Relaxed structures: Fm-3m Pt(100) on Cmcm ZrGe2(010)

9 cells of Pt(100) on 5 of ZrGe2(010), with [01-1] along [10-2]; the film is strained by +2.1% and +0.8% in the plane and −2.3% along its normal. The learned potential PET-MAD placed the film on the substrate, for up to three pairs of terminations. DFT then relaxed up to 6 Å on each side of the interface, with the rest of the substrate held and the rest of the film rigid, and the same atoms of each slab alone.

The interface (Ge40Pt54Zr20), relaxed in r2SCAN+rVV10:
114
Lattice="-7.5247 3.81 0 -3.7623 -7.62 0 0 0 38.4" pbc="T T F"
Ge -4.704 -5.716 6.778
Ge -8.466 -1.906 6.778
Ge -4.704 -1.906 6.778
Ge -0.941 -1.906 6.778
Ge -4.704 1.904 6.778
Zr -10.349 -3.811 7.456
Zr -6.587 -3.811 7.456
Zr -2.824 -3.811 7.456
Zr -6.587 -0.001 7.456
Zr -2.824 -0.001 7.456
Ge -6.582 -5.715 9.604
Ge -8.463 -3.81 9.619
Ge -4.701 -3.81 9.619
Ge -10.344 -1.905 9.604
Ge -6.582 -1.905 9.604
Ge -2.819 -1.905 9.604
Ge -8.463 0 9.619
Ge -4.701 0 9.619
Ge -0.939 0 9.619
Ge -6.582 1.905 9.604
Zr -4.703 -5.715 11.812
Zr -8.465 -1.905 11.812
Zr -4.703 -1.905 11.812
Zr -0.941 -1.905 11.812
Zr -4.703 1.905 11.812
Ge -10.346 -3.81 12.537
Ge -6.584 -3.81 12.537
Ge -2.822 -3.81 12.537
Ge -6.584 0 12.537
Ge -2.822 0 12.537
Ge -8.465 -3.81 14.285
Ge -4.703 -3.81 14.285
Ge -8.465 0 14.285
Ge -4.703 0 14.285
Ge -0.941 0 14.285
Zr -6.584 -5.715 15.01
Zr -2.822 -5.715 15.01
Zr -6.584 -1.905 15.01
Zr -2.822 -1.905 15.01
Zr -6.584 1.905 15.01
Ge -4.704 -5.716 17.156
Ge -10.344 -3.816 17.183
Ge -6.588 -3.806 17.184
Ge -2.799 -3.823 17.176
Ge -8.462 -1.908 17.209
Ge -4.709 -1.882 17.194
Ge -6.586 0 17.237
Ge -2.848 0.012 17.176
Ge -8.461 1.88 17.193
Ge -4.707 1.906 17.21
Zr -4.66 -3.77 19.296
Zr -0.987 -0.042 19.292
Zr -8.468 -3.812 19.368
Zr -8.5 -0.057 19.433
Zr -4.673 0.055 19.434
Ge -2.912 -5.809 20.102
Ge -6.497 -5.625 20.105
Ge -2.823 -1.905 20.071
Ge -6.525 -1.893 20.338
Ge -6.651 1.891 20.343
Pt -3.121 -4.101 21.772
Pt -6.146 -3.866 21.799
Pt -10.8 -3.755 21.801
Pt -8.539 -2.137 21.782
Pt -2.53 0.28 21.769
Pt -4.635 2.131 21.782
Pt -1.181 -2.112 21.875
Pt -4.471 -1.711 21.869
Pt -6.585 -0.002 21.973
Pt -4.708 -5.716 23.585
Pt -6.121 -1.973 23.983
Pt -8.541 -0.497 23.954
Pt -4.632 0.493 23.955
Pt -7.051 1.97 23.984
Pt -7.27 -4.53 24.083
Pt -9.666 -3.093 24.083
Pt -3.521 -3.095 24.116
Pt -2.127 -0.716 24.116
Pt -2.873 -5.054 25.901
Pt -5.37 -3.854 25.904
Pt -6.587 -0.001 25.895
Pt -0.279 0.042 25.904
Pt -2.776 1.242 25.902
Pt -7.857 -2.505 25.957
Pt -1.536 -2.542 25.965
Pt -4.113 -1.271 25.965
Pt -5.317 2.502 25.958
Pt -4.706 -5.716 27.827
Pt -7.214 -4.446 27.827
Pt -9.722 -3.176 27.827
Pt -3.451 -3.176 27.827
Pt -5.96 -1.906 27.827
Pt -8.468 -0.636 27.827
Pt -2.197 -0.636 27.827
Pt -4.705 0.634 27.827
Pt -7.214 1.904 27.827
Pt -2.822 -5.08 29.742
Pt -5.33 -3.81 29.742
Pt -7.839 -2.54 29.742
Pt -1.568 -2.541 29.742
Pt -4.076 -1.271 29.742
Pt -6.584 0 29.742
Pt -0.314 0 29.742
Pt -2.822 1.27 29.742
Pt -5.33 2.539 29.742
Pt -4.702 -5.714 31.611
Pt -7.21 -4.444 31.611
Pt -9.719 -3.174 31.611
Pt -3.448 -3.174 31.611
Pt -5.956 -1.904 31.611
Pt -8.465 -0.634 31.611
Pt -2.194 -0.634 31.611
Pt -4.702 0.636 31.611
Pt -7.211 1.906 31.611

The strained slab of Fm-3m Pt(100) alone (Pt54), relaxed in r2SCAN+rVV10:
54
Lattice="-7.5247 3.81 0 -3.7623 -7.62 0 0 0 23.04" pbc="T T F"
Pt -2.826 -5.078 6.795
Pt -5.335 -3.808 6.795
Pt -7.843 -2.538 6.795
Pt -1.572 -2.537 6.795
Pt -4.08 -1.267 6.795
Pt -6.588 0.003 6.795
Pt -0.318 0.003 6.795
Pt -2.826 1.273 6.795
Pt -5.334 2.543 6.795
Pt -4.707 -5.713 8.676
Pt -7.215 -4.443 8.676
Pt -9.724 -3.173 8.676
Pt -3.453 -3.173 8.675
Pt -5.961 -1.903 8.675
Pt -8.469 -0.633 8.675
Pt -2.199 -0.633 8.676
Pt -4.707 0.637 8.675
Pt -7.215 1.907 8.675
Pt -2.827 -5.078 10.579
Pt -5.335 -3.808 10.579
Pt -7.843 -2.538 10.579
Pt -1.573 -2.539 10.579
Pt -4.081 -1.269 10.579
Pt -6.589 0.001 10.579
Pt -0.319 0.001 10.58
Pt -2.827 1.271 10.58
Pt -5.335 2.541 10.579
Pt -4.708 -5.714 12.476
Pt -7.217 -4.444 12.476
Pt -9.725 -3.174 12.476
Pt -3.454 -3.174 12.476
Pt -5.963 -1.904 12.476
Pt -8.471 -0.634 12.476
Pt -2.2 -0.634 12.476
Pt -4.708 0.636 12.476
Pt -7.217 1.906 12.476
Pt -2.825 -5.078 14.391
Pt -5.333 -3.808 14.391
Pt -7.841 -2.538 14.391
Pt -1.571 -2.538 14.391
Pt -4.079 -1.268 14.391
Pt -6.587 0.002 14.391
Pt -0.317 0.002 14.391
Pt -2.825 1.272 14.391
Pt -5.333 2.542 14.391
Pt -4.705 -5.711 16.259
Pt -7.213 -4.441 16.259
Pt -9.722 -3.171 16.259
Pt -3.451 -3.171 16.259
Pt -5.959 -1.901 16.259
Pt -8.467 -0.632 16.259
Pt -2.197 -0.631 16.259
Pt -4.705 0.638 16.259
Pt -7.213 1.908 16.259

The interface (Ge40Pt54Zr20), relaxed in r2SCAN+rVV10:
114
Lattice="-7.5247 3.81 0 -3.7623 -7.62 0 0 0 38.4" pbc="T T F"
Ge -6.585 -5.717 6.878
Ge -2.823 -5.717 6.878
Ge -8.463 -3.806 6.902
Ge -4.7 -3.806 6.902
Ge -6.586 -1.907 6.878
Ge -2.823 -1.907 6.878
Ge -8.463 0.004 6.902
Ge -4.7 0.004 6.902
Ge -0.938 0.004 6.902
Ge -6.585 1.903 6.878
Zr -4.705 -5.72 9.19
Zr -8.467 -1.909 9.19
Zr -4.705 -1.909 9.19
Zr -0.943 -1.91 9.19
Zr -4.705 1.9 9.19
Ge -10.348 -3.815 9.679
Ge -6.586 -3.815 9.679
Ge -2.823 -3.815 9.679
Ge -6.586 -0.005 9.679
Ge -2.823 -0.005 9.679
Ge -8.465 -3.81 11.531
Ge -4.703 -3.81 11.531
Ge -8.465 0 11.531
Ge -4.703 0 11.531
Ge -0.941 0 11.531
Zr -6.584 -5.715 12.257
Zr -2.822 -5.715 12.257
Zr -6.584 -1.905 12.257
Zr -2.822 -1.905 12.257
Zr -6.584 1.905 12.257
Ge -4.703 -5.715 14.445
Ge -10.346 -3.81 14.435
Ge -6.584 -3.81 14.435
Ge -2.822 -3.81 14.435
Ge -8.465 -1.905 14.445
Ge -4.703 -1.905 14.445
Ge -0.941 -1.905 14.445
Ge -6.584 0 14.435
Ge -2.822 0 14.435
Ge -4.703 1.905 14.445
Zr -8.459 -3.816 16.618
Zr -4.697 -3.805 16.603
Zr -8.485 -0.021 16.602
Zr -4.688 -0.006 16.593
Zr -0.919 -0.016 16.585
Ge -2.816 -1.921 17.349
Ge -6.582 1.885 17.293
Ge -6.596 -1.908 17.365
Ge -6.483 -5.743 17.46
Ge -2.874 -5.705 17.523
Ge -4.678 1.842 19.055
Ge -4.724 -1.938 19.166
Ge -8.425 1.912 19.152
Ge -8.433 -1.895 19.285
Zr -2.77 -0.043 19.642
Zr -6.576 -3.916 19.679
Zr -10.236 -3.828 19.675
Zr -6.576 0.023 19.715
Zr -2.853 -3.78 19.765
Ge -4.622 -5.869 20.485
Pt -5.149 2.228 21.594
Pt -3.841 -1.521 21.689
Pt -8.784 1.022 21.721
Pt -7.622 -2.781 21.823
Pt -5.096 -3.93 21.949
Pt -10.033 -1.567 21.892
Pt -7.637 3.497 22.009
Pt -2.698 0.99 22.051
Pt -6.346 -0.292 22.188
Pt -4.46 -5.955 23.905
Pt -7.037 -4.685 23.867
Pt -9.461 -3.487 23.874
Pt -3.176 -3.414 23.858
Pt -5.701 -2.225 23.917
Pt -2.018 -0.968 23.885
Pt -8.299 -0.917 23.904
Pt -4.458 0.384 23.935
Pt -6.984 1.674 23.897
Pt -5.101 -4.097 25.81
Pt -7.621 -2.809 25.81
Pt -3.865 -1.551 25.825
Pt -10.125 -1.549 25.81
Pt -6.373 -0.28 25.791
Pt -8.858 1.002 25.819
Pt -2.583 1.001 25.799
Pt -5.104 2.259 25.833
Pt -7.623 3.544 25.795
Pt -4.48 -5.991 27.695
Pt -6.988 -4.721 27.695
Pt -9.496 -3.451 27.695
Pt -3.226 -3.451 27.695
Pt -5.734 -2.181 27.695
Pt -8.242 -0.911 27.695
Pt -1.972 -0.911 27.695
Pt -4.48 0.359 27.695
Pt -6.988 1.629 27.695
Pt -5.105 -4.085 29.61
Pt -7.613 -2.815 29.61
Pt -10.121 -1.545 29.61
Pt -3.851 -1.545 29.61
Pt -6.359 -0.275 29.61
Pt -8.867 0.995 29.61
Pt -2.597 0.995 29.61
Pt -5.105 2.265 29.61
Pt -7.613 3.535 29.61
Pt -4.477 -5.988 31.479
Pt -6.985 -4.718 31.479
Pt -9.493 -3.448 31.479
Pt -3.223 -3.448 31.479
Pt -5.731 -2.178 31.479
Pt -8.239 -0.908 31.479
Pt -1.969 -0.908 31.479
Pt -4.477 0.362 31.479
Pt -6.985 1.632 31.479

The interface (Ge40Pt54Zr20), relaxed in r2SCAN+rVV10:
114
Lattice="-7.5247 3.81 0 -3.7623 -7.62 0 0 0 38.4" pbc="T T F"
Ge -6.584 -5.718 7.034
Ge -10.346 -1.908 7.034
Ge -6.584 -1.908 7.034
Ge -2.821 -1.908 7.034
Ge -6.584 1.902 7.034
Zr -8.467 -3.812 7.13
Zr -4.705 -3.812 7.13
Zr -8.467 -0.002 7.13
Zr -4.705 -0.002 7.13
Zr -0.943 -0.002 7.13
Ge -4.705 -5.717 9.157
Ge -8.467 -1.907 9.157
Ge -4.705 -1.907 9.157
Ge -0.942 -1.907 9.157
Ge -4.705 1.903 9.157
Zr -10.347 -3.813 9.959
Zr -6.585 -3.813 9.959
Zr -2.822 -3.813 9.959
Zr -6.584 -0.003 9.959
Zr -2.822 -0.003 9.959
Ge -6.584 -5.715 12.111
Ge -2.822 -5.715 12.111
Ge -8.465 -3.81 12.121
Ge -4.703 -3.81 12.121
Ge -6.584 -1.905 12.111
Ge -2.822 -1.905 12.111
Ge -8.465 0 12.121
Ge -4.703 0 12.121
Ge -0.941 0 12.121
Ge -6.584 1.905 12.111
Zr -4.703 -5.715 14.3
Zr -8.465 -1.905 14.3
Zr -4.703 -1.905 14.3
Zr -0.941 -1.905 14.3
Zr -4.703 1.905 14.3
Ge -10.346 -3.81 15.025
Ge -6.584 -3.81 15.025
Ge -2.822 -3.81 15.025
Ge -6.584 0 15.025
Ge -2.822 0 15.025
Ge -8.468 -3.786 16.768
Ge -4.688 -3.816 16.783
Ge -8.472 -0.014 16.809
Ge -4.708 -0.019 16.753
Ge -0.937 -0.007 16.754
Zr -6.587 -5.712 17.458
Zr -6.58 1.907 17.494
Zr -10.352 -1.92 17.596
Zr -6.574 -1.92 17.565
Zr -2.822 -1.908 17.553
Ge -6.411 -3.899 19.641
Ge -2.965 -0.019 19.554
Ge -6.622 0.085 19.632
Ge -4.683 1.956 19.555
Ge -4.79 -5.973 19.66
Ge -10.261 -3.767 19.701
Ge -0.921 -1.78 19.693
Ge -4.755 -1.836 19.775
Ge -2.903 -3.85 19.894
Ge -8.338 -1.924 19.874
Pt -8.477 0.268 21.431
Pt -4.723 -4.483 21.558
Pt -2.161 0.49 21.749
Pt -7.35 -3.337 21.789
Pt -9.868 -2.163 21.832
Pt -3.363 -2.072 21.825
Pt -5.874 -0.795 21.79
Pt -7.312 2.904 21.779
Pt -4.713 1.709 21.911
Pt -6.561 -5.214 23.735
Pt -2.845 -4.013 23.712
Pt -5.357 -2.722 23.733
Pt -7.873 -1.434 23.73
Pt -6.657 1.041 23.745
Pt -4.143 -6.53 23.776
Pt -9.168 -4.005 23.789
Pt -1.576 -1.488 23.767
Pt -4.042 -0.19 23.788
Pt -4.729 -4.622 25.667
Pt -7.237 -3.355 25.659
Pt -9.747 -2.089 25.662
Pt -3.475 -2.112 25.662
Pt -5.981 -0.822 25.661
Pt -8.499 0.431 25.669
Pt -2.22 0.459 25.683
Pt -4.727 1.721 25.654
Pt -7.251 2.968 25.68
Pt -4.104 -6.539 27.552
Pt -6.612 -5.269 27.552
Pt -9.12 -3.999 27.552
Pt -2.85 -3.999 27.552
Pt -5.358 -2.729 27.552
Pt -7.866 -1.46 27.552
Pt -1.596 -1.46 27.552
Pt -4.104 -0.19 27.552
Pt -6.612 1.081 27.552
Pt -4.729 -4.634 29.467
Pt -7.237 -3.364 29.467
Pt -9.745 -2.094 29.467
Pt -3.475 -2.094 29.467
Pt -5.983 -0.824 29.467
Pt -8.491 0.446 29.467
Pt -2.221 0.446 29.467
Pt -4.729 1.716 29.467
Pt -7.237 2.986 29.467
Pt -4.101 -6.537 31.336
Pt -6.609 -5.267 31.336
Pt -9.117 -3.997 31.336
Pt -2.847 -3.997 31.336
Pt -5.355 -2.727 31.336
Pt -7.863 -1.457 31.336
Pt -1.593 -1.457 31.336
Pt -4.101 -0.187 31.336
Pt -6.609 1.083 31.336
